Relaxed structures: PbZr0.75Ti0.25O3/SrZr0.75Ti0.25O3 on PbZr0.75Ti0.25O3(001)

Each layer is strained to the substrate's lattice, and an alloy is one ordered cell. In a superlattice, the layers' middles were held while the interfaces relaxed.

Bulk SrZr0.75Ti0.25O3, strained in its (001) plane, started from a⁻a⁻c⁻ tilts (SrZr0.75Ti0.25O3), relaxed in r2SCAN:
{"group": "P-1", "cell": {"a": 5.775, "b": 5.775, "c": 8.102, "alpha": 90.02, "beta": 90.04, "gamma": 90.0}, "sites": [["O", "2i", 0.0155, 0.9334, 0.2511], ["O", "2i", 0.2064, 0.2942, 0.0321], ["O", "2i", 0.2419, 0.2722, 0.4702], ["O", "2i", 0.2724, 0.7574, 0.5318], ["O", "2i", 0.2941, 0.7934, 0.9649], ["O", "2i", 0.4911, 0.4403, 0.7405], ["Sr", "2i", 0.0223, 0.5027, 0.7424], ["Sr", "2i", 0.4803, 0.0026, 0.2581], ["Ti", "1h", 0.5, 0.5, 0.5], ["Zr", "1a", 0, 0, 0], ["Zr", "1b", 0, 0, 0.5], ["Zr", "1e", 0.5, 0.5, 0]]}

A superlattice of the two layers (72 O, 11 Pb, 13 Sr, 6 Ti and 18 Zr atoms), relaxed in r2SCAN:
120
Lattice="5.775 0 0 0 5.775 0 0.0282 -0.0734 48.8451" pbc="T T T"
O 4.066 1.172 0.165
O 4.608 4.045 0.198
O 0.372 5.671 2.046
O 2.692 3 2.116
Pb 5.603 3.009 2.12
Pb 2.828 5.574 2.084
O 4.415 4.266 3.826
O 4.307 1.507 3.931
Zr 5.756 0.061 4.078
Ti 2.836 2.849 4.071
O 1.51 1.547 4.274
O 1.617 4.38 4.284
O 3.229 3.03 6.068
Pb 5.689 3 6.073
Pb 2.852 5.611 6.06
O 5.516 5.603 6.122
O 1.166 1.711 7.953
O 1.735 4.593 7.954
Zr 2.894 2.868 8.187
Zr 0.007 5.756 8.187
O 4.053 1.144 8.42
O 4.622 4.026 8.421
O 0.352 -0.004 10.24
Pb 5.773 2.834 10.301
O 2.589 2.893 10.305
Pb 2.897 5.701 10.298
O 4.246 1.413 12.053
O 4.344 4.21 12.053
Ti 2.897 2.859 12.281
Zr 0.01 5.746 12.281
O 1.45 1.508 12.508
O 1.549 4.305 12.508
Pb 2.897 0.017 14.263
O 3.206 2.825 14.256
Pb 0.021 2.884 14.26
O 5.443 5.721 14.321
O 1.141 1.709 16.171
O 1.718 4.559 16.162
Zr 2.924 2.875 16.364
Zr 5.78 5.714 16.367
O 4.015 1.092 16.537
O 4.638 3.987 16.579
O 0.243 0.146 18.433
Pb 2.947 0.156 18.498
Pb 0.17 2.681 18.457
O 2.578 2.672 18.484
O 4.188 1.355 20.301
O 4.256 4.213 20.325
Ti 2.98 2.852 20.529
Zr 0.031 5.642 20.482
O 1.503 4.237 20.674
O 1.413 1.427 20.757
Sr 2.914 0.008 22.424
Pb 0.17 2.672 22.428
O 3.127 2.774 22.439
O 5.43 0.036 22.503
O 1.226 1.632 24.31
O 1.748 4.546 24.321
Zr 0.026 5.662 24.546
Zr 2.928 2.816 24.577
O 4.123 1.158 24.823
O 4.559 4.065 24.907
O 0.41 0.048 26.578
Sr 5.783 2.679 26.64
Sr 2.93 5.58 26.628
O 2.554 2.86 26.654
O 4.4 4.131 28.335
O 4.222 1.328 28.36
Ti 2.91 2.815 28.601
Zr 0.024 5.701 28.592
O 1.597 4.314 28.835
O 1.422 1.509 28.861
O 3.255 2.774 30.543
Sr 2.895 0.064 30.556
Sr 0.035 2.935 30.552
O 5.412 5.621 30.608
O 1.215 1.638 32.358
O 1.721 4.523 32.381
Zr 2.909 2.827 32.642
Zr 0.022 5.714 32.642
O 4.098 1.131 32.902
O 4.604 4.015 32.925
O 0.407 0.027 34.676
Sr 5.783 2.712 34.733
O 2.565 2.877 34.744
Sr 2.926 5.585 34.729
O 4.397 4.139 36.435
O 4.227 1.334 36.451
Ti 2.911 2.824 36.692
Zr 0.023 5.711 36.692
O 1.425 1.509 36.95
O 1.595 4.314 36.934
O 3.257 2.771 38.641
Sr 2.896 0.063 38.656
Sr 0.039 2.936 38.652
O 5.415 5.621 38.709
O 1.219 1.632 40.454
O 1.724 4.517 40.483
Zr 2.913 2.821 40.739
Zr 0.025 5.71 40.741
O 4.101 1.125 40.999
O 4.607 4.01 41.025
O 0.41 0.026 42.773
Sr 5.787 2.71 42.831
O 2.569 2.862 42.839
Sr 2.928 5.584 42.827
O 4.396 4.136 44.522
O 4.232 1.33 44.559
Zr 5.8 -0.064 44.788
Ti 2.908 2.825 44.782
O 1.428 1.502 45.046
O 1.596 4.305 45.013
Sr 2.901 0.051 46.747
O 3.253 2.789 46.73
Sr 0.029 2.946 46.742
O 5.432 5.58 46.805
O 1.262 1.577 48.482
O 1.725 4.49 48.568
Zr 5.8 -0.036 48.834
Zr 2.896 2.806 48.811
